Relaxed point defects in Sc3Zr6C8 (P1)

Each is one defect in a periodic cell, named by the atoms that it adds and removes. Nearby atoms may have rearranged, and its site needn't be the most stable one. Unless it was free, the lattice is the bulk crystal's, which may come from another functional.

One interstitial He atom (C24HeSc9Zr18, net moment 1.9 μB), relaxed in r2SCAN with the lattice free:
52
Lattice="-2.9126 1.6826 8.1769 0.0262 10.0125 0.005 -8.6979 5.0059 0.0045" pbc="T T T"
C -5.782 3.35 0.039
C -2.869 8.346 0.042
C -8.682 8.362 0.047
C -2.861 1.755 0.053
C -5.742 6.744 0.058
C -8.645 11.753 0.061
Sc -6.629 5.048 1.437
Zr -1.023 8.265 1.445
Sc -3.713 10.053 1.437
Zr -1.04 1.82 1.45
Zr -3.962 3.225 1.482
Sc -0.772 5.048 1.472
Zr -3.956 6.861 1.498
Zr -6.831 8.269 1.453
Zr -6.825 11.826 1.461
C -1.928 3.378 2.733
C -4.765 5.034 2.724
C -7.735 6.73 2.737
C -1.931 6.723 2.728
C -4.821 8.387 2.75
C -7.655 10.04 2.746
C -1.855 10.04 2.736
C -4.822 11.728 2.743
C -7.705 13.384 2.749
Zr -2.866 5.046 4.049
Zr -5.809 3.373 4.136
Zr -8.682 5.042 4.054
Zr -8.686 8.384 4.139
Zr -2.869 8.388 4.138
Zr -5.764 10.056 4.071
Zr -2.882 1.697 4.189
Zr -5.783 6.709 4.213
Zr -8.664 11.715 4.209
C -3.85 3.371 5.487
C -6.7 5.059 5.477
C -9.68 6.704 5.484
C -3.87 6.703 5.5
C -6.744 8.38 5.507
C -9.594 10.062 5.473
C -3.783 10.07 5.464
C -6.753 11.709 5.491
C -9.64 13.394 5.498
Zr -4.707 4.887 6.733
Sc -4.705 8.522 6.747
Sc -7.881 6.696 6.759
Sc -10.538 8.477 6.782
Zr -7.623 9.929 6.78
Sc -10.719 11.704 6.794
Sc -4.911 11.703 6.792
Sc -7.622 13.488 6.793
Zr -10.513 14.941 6.774
He -5.683 6.848 8.111
